Relaxed structures from a DFT study of these cases:
- a Ga dangling bond (backed by three N) near the interface of SiO2 on the polar faces of GaN
- a Ga dangling bond (backed by three N) with added O near the interface of SiO2 on the polar faces of GaN

They can include metastable forms and reference structures, such as a clean host or a free molecule. Learned potentials proposed many of the starting structures, and made any amorphous part.

A periodic cell (Ga79H5N75O74Si33, charge +1), relaxed in r2SCAN:
266
Lattice="11.4786 0 0 -0.4415 11.4701 0 0.483 -0.349 25.1699" pbc="T T T"
N 2.307 8.86 0.45
N 8.46 7.203 0.526
N 4.595 11.127 0.599
N 9.391 4.189 0.704
N 6.252 4.886 0.747
N 3.23 5.741 0.721
N 0.127 6.488 0.718
N 5.412 8.024 0.695
N 1.898 0.473 0.84
N 1.021 3.476 0.848
N 10.715 9.568 0.83
N 10.324 1.194 0.908
N 7.205 1.935 0.896
N 7.724 10.371 0.854
N 4.121 2.725 0.955
Ga 4.079 9.362 1.218
Ga 3.724 0.89 1.346
Ga 8.019 5.432 1.268
Ga 1.888 7.069 1.266
Ga 10.261 7.739 1.252
Ga 7.203 8.561 1.323
Ga 1.034 10.103 1.317
Ga 6.759 0.124 1.38
Ga 8.988 2.437 1.433
Ga 2.776 4 1.429
Ga 11.135 4.746 1.358
Ga 5.006 6.211 1.371
Ga 0.575 1.711 1.495
Ga 5.887 3.193 1.522
Ga 9.462 10.896 1.49
N 10.273 7.776 3.246
N 4.107 9.322 3.224
N 6.767 0.124 3.347
N 3.695 0.894 3.334
N 11.172 4.724 3.322
N 8.078 5.495 3.262
N 5.003 6.258 3.319
N 1.917 7.047 3.254
N 7.207 8.539 3.28
N 1.041 10.073 3.284
N 0.605 1.68 3.421
N 8.972 2.437 3.39
N 5.886 3.192 3.443
N 2.789 3.976 3.369
N 9.438 10.846 3.418
Ga 3.233 5.768 3.945
Ga 0.142 6.523 3.901
Ga 8.528 7.265 3.924
Ga 5.432 8.054 3.914
Ga 2.367 8.815 3.928
Ga 10.762 9.541 3.94
Ga 1.931 0.377 3.963
Ga 10.312 1.169 4.015
Ga 7.212 1.901 4.003
Ga 4.102 2.679 4.001
Ga 1.025 3.474 3.995
Ga 9.401 4.24 3.953
Ga 6.335 4.999 3.974
Ga 7.655 10.318 3.96
Ga 4.561 11.082 3.954
N 1.928 0.371 5.926
N 7.21 1.909 5.95
N 1.04 3.455 5.937
N 9.414 4.238 5.91
N 6.337 5 5.933
N 3.255 5.747 5.902
N 0.163 6.514 5.885
N 8.541 7.278 5.892
N 5.454 8.047 5.895
N 2.38 8.814 5.9
N 10.78 9.551 5.9
N 7.668 10.319 5.923
N 4.573 11.083 5.927
N 10.325 1.155 5.967
N 4.111 2.684 5.966
Ga 8.984 2.444 6.519
Ga 5.896 3.21 6.539
Ga 11.19 4.724 6.526
Ga 1.942 7.025 6.513
Ga 10.308 7.785 6.527
Ga 9.449 10.812 6.536
Ga 6.786 0.116 6.553
Ga 3.683 0.881 6.554
Ga 0.63 1.665 6.56
Ga 2.789 3.982 6.569
Ga 8.101 5.509 6.56
Ga 5.006 6.272 6.553
Ga 7.221 8.542 6.554
Ga 4.14 9.304 6.567
Ga 1.048 10.067 6.569
N 6.801 0.118 8.521
N 3.684 0.88 8.523
N 0.657 1.656 8.527
N 8.986 2.44 8.453
N 5.905 3.22 8.51
N 2.78 3.974 8.541
N 11.202 4.696 8.481
N 8.104 5.51 8.527
N 5.01 6.271 8.527
N 1.983 7.013 8.457
N 10.315 7.785 8.488
N 7.238 8.547 8.528
N 9.479 10.799 8.495
N 4.162 9.303 8.552
N 1.06 10.065 8.556
Ga 10.326 1.156 9.018
Ga 0.203 6.505 9.006
Ga 7.241 1.917 9.075
Ga 4.118 2.687 9.054
Ga 9.43 4.209 9.109
Ga 6.334 5.022 9.142
Ga 4.587 11.108 9.128
Ga 1.936 0.368 9.221
Ga 1.021 3.437 9.196
Ga 3.261 5.741 9.208
Ga 8.564 7.287 9.179
Ga 5.5 8.023 9.19
Ga 2.376 8.771 9.152
Ga 10.788 9.529 9.202
Ga 7.72 10.329 9.157
N 10.311 1.176 10.898
N 0.272 6.503 10.875
N 7.22 1.933 11.048
N 4.153 2.676 10.994
N 9.422 4.197 11.049
N 2.42 8.749 11.114
N 7.784 10.37 11.112
N 4.579 11.122 11.132
N 6.303 5.023 11.151
N 3.284 5.675 11.183
N 8.561 7.284 11.16
N 5.528 8.033 11.206
N 10.828 9.474 11.249
N 1.956 0.363 11.27
N 0.976 3.413 11.274
Ga 5.908 3.212 11.417
Ga 4.17 9.306 11.495
Ga 11.158 4.834 11.621
Ga 6.849 0.147 11.692
Ga 3.734 0.959 11.731
Ga 9.011 2.409 11.653
Ga 2.817 3.874 11.746
Ga 8.098 5.468 11.719
Ga 10.396 7.588 11.674
Ga 9.588 10.903 11.679
Ga 0.496 1.543 11.781
Ga 1.929 6.954 11.815
Ga 7.308 8.617 11.866
Ga 1.127 9.988 11.927
Ga 4.991 6.268 11.956
O 10.608 6.03 13.05
O 11.021 0.343 13.201
H 1.658 6.856 13.309
O 8.985 1.995 13.411
O 2.822 2.863 13.386
O 6.651 -0.016 13.457
O 8.141 5.28 13.509
O 4.046 2.03 13.572
O 7.32 8.999 13.643
O 1.424 9.713 13.683
O 4.917 6.369 13.772
Si 9.553 5.561 14.219
Si 9.854 0.932 14.251
Si 7.058 10.423 14.378
O 8.522 11.114 14.694
O 3.154 7.989 14.808
O 5.836 3.586 14.931
O 10.075 4.225 14.927
Si 2.371 9.4 14.938
O 3.544 10.538 14.948
Si 4.69 2.435 15.14
O 2.885 5.351 15.062
Si 3.952 6.606 15.051
O 9.547 6.812 15.241
O 10.561 1.675 15.494
O 0.913 3.533 15.674
O 6.115 10.264 15.695
O 5.33 1.129 15.775
Si 10.831 3.217 15.933
O 3.434 2.925 15.985
Si 2.363 4.145 16.013
O 7.288 5.823 15.988
Si 4.701 10.991 15.992
Si 6.675 4.306 16.163
O 1.572 9.418 16.327
Si 8.453 6.918 16.417
O 4.699 6.723 16.52
O 7.822 3.286 16.65
O 8.159 8.501 16.658
O 10.544 9.729 16.855
O 5.577 4.444 17.355
O 10.269 3.394 17.452
O 2.241 4.741 17.477
Si 0.526 9.443 17.538
Si 9.053 9.592 17.484
O 4.215 10.66 17.49
O 8.202 10.962 17.633
O 9.068 6.425 17.829
Si 5.22 5.949 17.877
Si 8.736 3.216 18.007
O 0.561 8.012 18.325
O 0.939 10.645 18.566
O 6.568 6.477 18.652
O 8.521 1.821 18.76
Si 8.044 0.294 18.927
O 6.457 0.17 19.049
Si 2.699 4.965 18.99
O 4.047 5.877 18.978
Si 8.086 5.971 19.043
O 9.384 9.166 19.019
Si 4.475 11.181 19.008
O 8.248 4.355 19.059
O 4.027 1.041 19.249
O 3.001 3.542 19.654
O 1.483 5.777 19.659
Si 0.974 7.308 19.737
O 4.113 9.966 20.032
Si 1.234 -0.179 20.057
O 1.636 1.391 20.149
Si 3.145 2.034 20.182
O 2.218 8.141 20.318
O 8.203 11.127 20.292
O 8.568 6.605 20.437
Si 9.432 10.091 20.363
O 10.758 11.001 20.53
O 11.168 7.243 20.721
Si 2.921 9.419 20.998
O 1.812 10.593 21.097
Si 9.685 7.385 21.317
O 9.33 8.958 21.495
O 3.924 2.185 21.595
O 5.34 0.042 22.3
O 3.281 8.964 22.52
Si 4.805 1.484 22.752
O 9.616 6.745 22.824
O 5.746 8.966 23.412
O 6.022 2.244 23.524
O 4.926 4.486 23.495
O 11.059 4.599 23.538
O 1.144 7.641 23.508
O 9.779 2.227 23.623
O 8.364 4.412 23.643
O 2.333 5.03 23.566
O 1.115 1.189 23.724
O 6.96 6.555 23.668
O 7.786 -0.245 23.804
O 4.269 6.921 23.811
Si 2.298 8.704 23.8
O 9.91 10.645 23.828
Ga 5.596 10.713 23.754
O 3.687 1.04 23.911
Ga 0.772 5.896 23.921
O 8.31 8.626 23.873
O 1.619 10.192 23.888
Si 9.796 3.768 24.046
Ga 6.602 3.997 23.952
Si 8.512 7.039 23.962
Ga 10.854 0.887 24.098
Si 3.781 5.387 24.091
Si 5.731 7.566 24.092
Si 2.308 0.278 24.243
Si 8.441 10.169 24.247
H 7.665 1.552 25.04
H 1.515 3.073 24.993
H 11.145 9.342 24.983
H 4.687 2.393 25.108

A periodic cell (Ga79H5N75O74Si33, charge +1), relaxed in r2SCAN:
266
Lattice="11.4786 0 0 -0.4415 11.4701 0 0.483 -0.349 25.1699" pbc="T T T"
N 2.317 8.854 0.433
N 8.474 7.209 0.508
N 4.607 11.123 0.599
N 9.398 4.189 0.703
N 6.264 4.889 0.746
N 3.237 5.741 0.721
N 0.132 6.486 0.719
N 5.425 8.019 0.685
N 1.905 0.469 0.845
N 10.726 9.569 0.824
N 7.737 10.361 0.843
N 10.331 1.193 0.907
N 7.214 1.932 0.896
N 1.027 3.475 0.853
N 4.126 2.73 0.968
Ga 10.268 7.741 1.247
Ga 4.086 9.356 1.207
Ga 3.735 0.89 1.342
Ga 8.03 5.439 1.26
Ga 1.895 7.071 1.259
Ga 7.214 8.554 1.317
Ga 1.046 10.096 1.309
Ga 6.772 0.119 1.374
Ga 8.995 2.437 1.431
Ga 2.779 4.004 1.436
Ga 11.139 4.746 1.359
Ga 5.013 6.211 1.365
Ga 0.58 1.709 1.496
Ga 5.897 3.193 1.519
Ga 9.47 10.894 1.488
N 10.27 7.78 3.244
N 4.107 9.323 3.217
N 6.769 0.124 3.341
N 3.695 0.895 3.332
N 11.166 4.727 3.326
N 8.08 5.5 3.256
N 5.004 6.262 3.312
N 1.915 7.052 3.252
N 7.208 8.54 3.276
N 1.039 10.075 3.279
N 0.602 1.683 3.424
N 8.972 2.441 3.389
N 5.888 3.194 3.439
N 2.785 3.983 3.377
N 9.437 10.848 3.417
Ga 3.234 5.78 3.939
Ga 0.137 6.528 3.896
Ga 8.526 7.266 3.929
Ga 5.432 8.057 3.909
Ga 2.366 8.822 3.924
Ga 10.761 9.543 3.941
Ga 4.562 11.082 3.948
Ga 1.93 0.379 3.956
Ga 10.307 1.172 4.016
Ga 7.212 1.901 3.998
Ga 4.104 2.681 3.992
Ga 1.018 3.478 3.994
Ga 9.393 4.244 3.957
Ga 6.336 5.003 3.967
Ga 7.654 10.318 3.96
N 1.915 0.378 5.921
N 7.203 1.911 5.941
N 1.023 3.461 5.945
N 9.396 4.243 5.919
N 6.331 5.005 5.921
N 3.252 5.769 5.899
N 0.148 6.521 5.883
N 8.53 7.277 5.9
N 5.447 8.054 5.891
N 2.369 8.829 5.897
N 10.77 9.554 5.903
N 7.657 10.322 5.922
N 4.566 11.088 5.922
N 10.311 1.159 5.972
N 4.104 2.69 5.957
Ga 3.672 0.884 6.545
Ga 8.966 2.448 6.532
Ga 5.894 3.217 6.531
Ga 2.786 3.998 6.527
Ga 11.167 4.736 6.52
Ga 1.923 7.043 6.5
Ga 10.293 7.789 6.536
Ga 9.435 10.814 6.537
Ga 6.776 0.124 6.557
Ga 0.615 1.661 6.553
Ga 8.079 5.511 6.582
Ga 5.015 6.277 6.551
Ga 7.211 8.547 6.557
Ga 4.133 9.31 6.565
Ga 1.035 10.079 6.575
N 1.945 7.044 8.441
N 6.784 0.129 8.522
N 3.66 0.891 8.507
N 0.632 1.663 8.542
N 8.956 2.444 8.465
N 5.891 3.226 8.485
N 2.773 4.015 8.508
N 11.172 4.705 8.495
N 5.026 6.275 8.526
N 10.292 7.784 8.5
N 7.224 8.55 8.529
N 9.457 10.8 8.493
N 8.065 5.505 8.553
N 4.147 9.309 8.55
N 1.037 10.094 8.564
Ga 10.288 1.156 9.026
Ga 4.113 2.703 9.007
Ga 0.182 6.515 9.027
Ga 7.199 1.935 9.114
Ga 1.025 3.455 9.064
Ga 9.39 4.209 9.132
Ga 3.257 5.805 9.136
Ga 2.356 8.797 9.146
Ga 4.566 11.124 9.125
Ga 6.298 4.981 9.221
Ga 8.535 7.281 9.197
Ga 5.49 8.033 9.196
Ga 10.767 9.535 9.205
Ga 7.694 10.332 9.157
Ga 1.931 0.391 9.255
N 10.236 1.141 10.898
N 4.07 2.723 10.902
N 0.243 6.485 10.898
N 7.163 1.933 11.065
N 9.356 4.192 11.067
N 3.286 5.819 11.092
N 2.391 8.779 11.101
N 7.74 10.348 11.11
N 4.54 11.152 11.114
N 6.232 4.949 11.244
N 8.524 7.267 11.177
N 5.509 8.062 11.225
N 1.943 0.398 11.313
N 10.804 9.473 11.252
Ga 4.141 9.342 11.491
N 0.756 3.337 11.586
Ga 3.01 4.068 11.621
Ga 6.812 0.144 11.694
Ga 8.951 2.394 11.664
Ga 5.808 3.099 11.725
Ga 11.051 4.859 11.694
Ga 10.361 7.593 11.689
Ga 9.523 10.867 11.678
Ga 3.753 1.04 11.775
Ga 0.389 1.442 11.839
Ga 8.032 5.449 11.765
Ga 1.896 6.999 11.817
Ga 7.289 8.615 11.896
Ga 1.111 10.011 11.924
Ga 4.998 6.311 11.969
O 1.725 3.519 12.748
O 10.599 6.084 13.089
O 10.949 0.299 13.217
O 4.872 2.087 13.18
H 1.705 6.89 13.32
O 6.648 -0.12 13.442
O 8.945 1.989 13.428
O 8.159 5.32 13.556
O 7.367 8.956 13.687
O 1.429 9.735 13.671
O 4.791 6.321 13.777
Si 9.807 0.93 14.28
Si 9.566 5.6 14.273
Si 7.048 10.38 14.412
Si 4.921 2.461 14.797
O 8.483 11.122 14.759
O 6.036 3.653 14.873
O 3.205 8.098 14.857
Si 2.376 9.489 14.94
O 3.511 10.664 14.931
O 10.101 4.26 14.973
Si 3.913 6.665 15.102
O 3.443 2.981 15.186
O 2.752 5.513 15.239
O 9.594 6.851 15.292
O 10.565 1.692 15.48
O 5.349 1.232 15.736
O 0.936 3.534 15.74
O 6.066 10.28 15.707
Si 2.45 4.058 15.89
Si 10.853 3.222 15.96
O 7.357 5.838 16.032
Si 4.689 11.103 15.97
Si 6.762 4.312 16.174
O 1.541 9.528 16.306
O 4.744 6.75 16.526
Si 8.491 6.955 16.459
O 7.878 3.277 16.701
O 8.155 8.532 16.666
O 10.495 9.852 16.838
O 5.614 4.435 17.314
O 10.307 3.357 17.492
O 2.702 4.144 17.459
Si 0.484 9.571 17.506
Si 9.017 9.652 17.486
O 4.182 10.804 17.47
O 8.122 10.987 17.672
Si 5.249 5.928 17.861
O 9.097 6.472 17.877
Si 8.777 3.198 18.063
O 0.506 8.145 18.292
O 0.898 10.776 18.526
O 6.582 6.449 18.673
O 8.53 1.818 18.844
Si 2.745 4.854 18.896
O 4.055 5.819 18.936
Si 4.855 -0.202 19.009
Si 7.994 0.303 18.991
O 9.372 9.191 19.004
O 6.404 0.228 19.115
O 8.304 4.365 19.091
Si 8.108 5.977 19.069
O 1.44 5.773 19.159
O 3.986 1.142 19.274
Si 0.978 7.269 19.576
O 2.88 3.628 19.916
O 4.005 10.02 19.985
Si 1.185 -0.162 20.06
O 2.26 8.005 20.228
O 1.647 1.371 20.295
Si 3.121 2.081 20.282
O 8.131 11.062 20.335
Si 9.423 10.097 20.357
O 8.577 6.622 20.464
O 10.68 11.101 20.478
O 11.221 7.104 20.633
Si 2.857 9.34 20.923
O 1.658 10.419 21.047
Si 9.767 7.353 21.291
O 9.485 8.941 21.472
O 3.965 2.198 21.655
O 5.354 0.039 22.318
O 3.251 8.906 22.447
Si 4.844 1.481 22.79
O 9.673 6.745 22.817
O 5.738 8.959 23.404
O 4.934 4.463 23.51
O 11.081 4.584 23.541
O 1.128 7.649 23.512
O 6.066 2.235 23.558
O 9.788 2.222 23.625
O 8.382 4.417 23.638
O 2.341 5.039 23.564
O 1.137 1.188 23.73
O 6.986 6.557 23.651
O 7.804 -0.25 23.801
O 4.29 6.907 23.802
O 8.33 8.63 23.83
Si 2.306 8.696 23.766
O 9.93 10.646 23.824
Ga 5.615 10.703 23.76
O 3.716 1.044 23.945
Ga 0.775 5.898 23.92
Si 8.542 7.043 23.934
O 1.674 10.2 23.868
Si 9.809 3.764 24.045
Ga 6.621 4 23.956
Ga 10.873 0.888 24.096
Si 3.791 5.379 24.089
Si 5.75 7.558 24.08
Si 8.462 10.165 24.238
Si 2.333 0.281 24.251
H 7.669 1.553 25.039
H 1.521 3.075 24.998
H 11.152 9.339 24.977
H 4.685 2.406 25.122

A periodic cell (Ga79H5N75O74Si33, net moment 1 μB), relaxed in r2SCAN:
266
Lattice="11.4786 0 0 -0.4415 11.4701 0 0.483 -0.349 25.1699" pbc="T T T"
N 2.285 8.837 0.436
N 8.439 7.192 0.511
N 4.57 11.099 0.605
N 9.359 4.171 0.701
N 6.228 4.867 0.748
N 3.202 5.721 0.716
N 0.098 6.47 0.713
N 5.391 7.995 0.688
N 1.866 0.448 0.843
N 0.987 3.455 0.848
N 10.688 9.549 0.825
N 7.696 10.338 0.843
N 10.29 1.176 0.909
N 7.173 1.911 0.9
N 4.087 2.708 0.968
Ga 4.052 9.331 1.222
Ga 7.992 5.421 1.27
Ga 1.86 7.049 1.266
Ga 10.232 7.721 1.256
Ga 7.175 8.533 1.331
Ga 1.008 10.075 1.317
Ga 6.735 0.098 1.388
Ga 3.694 0.868 1.352
Ga 8.952 2.418 1.437
Ga 2.74 3.983 1.437
Ga 11.101 4.728 1.361
Ga 4.975 6.188 1.376
Ga 0.541 1.689 1.5
Ga 5.856 3.172 1.529
Ga 9.43 10.873 1.493
N 10.223 7.753 3.244
N 4.064 9.293 3.223
N 6.724 0.098 3.346
N 3.651 0.867 3.331
N 11.119 4.704 3.32
N 8.029 5.476 3.259
N 4.957 6.235 3.317
N 1.872 7.023 3.251
N 7.159 8.515 3.285
N 0.995 10.044 3.28
N 0.556 1.655 3.42
N 8.922 2.416 3.389
N 5.84 3.171 3.443
N 2.739 3.956 3.369
N 9.387 10.821 3.416
Ga 0.094 6.502 3.907
Ga 8.478 7.24 3.94
Ga 5.383 8.025 3.935
Ga 2.322 8.789 3.936
Ga 10.713 9.517 3.945
Ga 1.884 0.351 3.963
Ga 10.258 1.146 4.02
Ga 7.162 1.875 4.012
Ga 4.054 2.656 4.005
Ga 0.972 3.452 3.997
Ga 9.345 4.219 3.961
Ga 6.285 4.978 3.987
Ga 3.188 5.746 3.954
Ga 7.605 10.293 3.978
Ga 4.516 11.054 3.961
N 1.863 0.341 5.914
N 7.144 1.879 5.949
N 0.966 3.431 5.929
N 9.335 4.215 5.911
N 6.268 4.979 5.935
N 3.199 5.724 5.902
N 0.1 6.494 5.882
N 8.473 7.249 5.904
N 5.39 8.014 5.913
N 2.324 8.787 5.901
N 10.713 9.524 5.898
N 7.599 10.292 5.937
N 4.515 11.053 5.922
N 10.252 1.128 5.966
N 4.046 2.659 5.954
Ga 8.91 2.42 6.532
Ga 11.113 4.702 6.525
Ga 1.882 6.996 6.521
Ga 10.238 7.759 6.54
Ga 9.381 10.784 6.545
Ga 6.714 0.094 6.584
Ga 3.621 0.852 6.555
Ga 0.563 1.634 6.55
Ga 5.83 3.186 6.551
Ga 2.72 3.957 6.566
Ga 8.02 5.481 6.592
Ga 4.942 6.238 6.598
Ga 7.153 8.513 6.581
Ga 4.082 9.284 6.592
Ga 0.984 10.037 6.572
N 6.714 0.099 8.546
N 3.601 0.85 8.494
N 0.568 1.617 8.502
N 8.9 2.417 8.463
N 5.828 3.194 8.491
N 2.682 3.949 8.512
N 11.099 4.681 8.464
N 1.912 6.978 8.457
N 10.227 7.758 8.497
N 7.157 8.517 8.549
N 0.982 10.024 8.537
N 9.4 10.769 8.504
N 7.996 5.479 8.554
N 4.933 6.228 8.578
N 4.095 9.287 8.569
Ga 10.257 1.136 8.993
Ga 4.039 2.662 9.045
Ga 0.128 6.48 8.999
Ga 7.141 1.91 9.127
Ga 9.333 4.191 9.125
Ga 2.308 8.739 9.148
Ga 1.862 0.337 9.226
Ga 0.916 3.404 9.164
Ga 6.236 4.946 9.246
Ga 3.169 5.688 9.241
Ga 8.475 7.249 9.209
Ga 5.417 7.993 9.231
Ga 10.719 9.499 9.207
Ga 7.631 10.305 9.176
Ga 4.487 11.11 9.189
N 10.024 1.105 10.87
N 4.037 2.691 10.91
N 0.192 6.49 10.863
N 7.119 1.926 11.066
N 9.305 4.198 11.064
N 2.358 8.698 11.092
N 7.7 10.34 11.124
N 1.871 0.271 11.167
N 0.787 3.388 11.152
N 3.162 5.608 11.231
N 8.475 7.247 11.189
N 4.46 11.145 11.193
N 6.202 4.936 11.254
N 5.44 8.012 11.252
N 10.761 9.439 11.28
Ga 4.085 9.318 11.518
Ga 11.054 4.817 11.581
Ga 6.741 0.145 11.707
Ga 8.868 2.437 11.698
Ga 5.729 3.099 11.721
Ga 2.647 3.749 11.713
Ga 10.317 7.556 11.682
Ga 9.522 10.85 11.687
Ga 7.985 5.439 11.796
Ga 1.847 6.929 11.826
Ga 3.608 1.095 11.91
Ga 7.232 8.59 11.902
Ga 1.1 9.969 11.88
Ga 4.891 6.212 11.98
Ga 0.816 1.598 12.111
O 2.352 2.249 12.964
O 11.027 0.481 13.129
O 10.624 6.021 13.052
O 5.056 2.153 13.236
H 1.605 6.958 13.331
O 6.719 -0.097 13.466
O 8.968 2.08 13.467
O 8.193 5.297 13.587
O 1.563 9.841 13.635
O 7.413 8.955 13.687
O 4.858 6.355 13.8
Si 9.87 1.008 14.244
Si 9.616 5.585 14.263
Si 7.139 10.394 14.394
O 8.614 11.125 14.651
Si 5.059 2.503 14.831
O 6.15 3.712 14.934
O 3.228 8.104 14.858
Si 2.462 9.532 14.926
O 10.184 4.287 15.015
O 3.637 10.662 14.969
Si 3.957 6.678 15.101
O 2.803 5.511 15.211
O 3.616 3.014 15.345
O 9.654 6.862 15.264
O 10.619 1.713 15.486
O 1.036 3.511 15.715
O 6.206 10.313 15.731
O 5.487 1.252 15.759
Si 2.542 4.069 15.912
Si 10.947 3.235 15.972
Si 4.819 11.129 15.984
O 7.417 5.902 16.07
Si 6.849 4.368 16.225
O 1.6 9.574 16.285
O 4.776 6.763 16.538
Si 8.577 7 16.451
O 7.985 3.349 16.744
O 8.256 8.581 16.66
O 10.573 9.908 16.864
O 5.705 4.477 17.375
O 10.422 3.371 17.517
O 2.698 4.251 17.486
Si 0.568 9.602 17.503
Si 9.095 9.697 17.503
O 4.313 10.825 17.492
O 8.204 11.037 17.694
Si 5.314 5.975 17.88
O 9.177 6.527 17.879
Si 8.888 3.25 18.092
O 0.574 8.171 18.288
O 0.999 10.79 18.538
O 6.653 6.505 18.685
O 8.623 1.871 18.874
Si 2.811 4.922 18.93
Si 4.947 -0.17 19.028
Si 8.08 0.357 19.013
O 4.123 5.882 18.964
O 9.434 9.228 19.023
O 8.419 4.426 19.117
Si 8.183 6.033 19.068
O 6.49 0.286 19.16
O 1.511 5.829 19.249
O 4.056 1.165 19.282
Si 1.027 7.33 19.605
O 2.985 3.674 19.919
O 4.094 10.051 20.008
Si 1.266 -0.11 20.053
O 1.688 1.443 20.233
O 2.287 8.105 20.249
Si 3.178 2.117 20.267
Si 9.498 10.132 20.375
O 8.221 11.116 20.356
O 8.625 6.687 20.467
O 10.771 11.117 20.484
O 11.262 7.163 20.653
Si 2.925 9.414 20.954
O 1.773 10.544 21.072
Si 9.807 7.397 21.316
O 9.539 8.986 21.5
O 3.974 2.199 21.669
O 5.338 0.022 22.334
O 3.265 8.942 22.48
Si 4.825 1.462 22.808
O 9.679 6.758 22.829
O 5.731 8.94 23.409
O 4.911 4.451 23.506
O 11.051 4.571 23.541
O 1.134 7.623 23.489
O 6.04 2.217 23.584
O 9.76 2.212 23.616
O 8.354 4.406 23.63
O 2.316 5.018 23.557
O 6.968 6.545 23.65
O 1.101 1.171 23.726
O 7.771 -0.264 23.803
O 4.266 6.89 23.796
O 8.312 8.619 23.821
Si 2.289 8.687 23.774
O 9.895 10.637 23.83
Ga 5.584 10.678 23.782
O 3.679 1.019 23.94
Ga 0.753 5.881 23.922
Si 8.524 7.034 23.936
O 1.621 10.178 23.869
Si 9.778 3.752 24.046
Ga 6.595 3.987 23.969
Ga 10.837 0.878 24.105
Si 3.765 5.362 24.088
Si 5.727 7.537 24.086
Si 8.428 10.151 24.242
Si 2.293 0.259 24.25
H 7.623 1.53 25.043
H 1.48 3.053 24.994
H 11.116 9.321 24.978
H 4.652 2.384 25.123
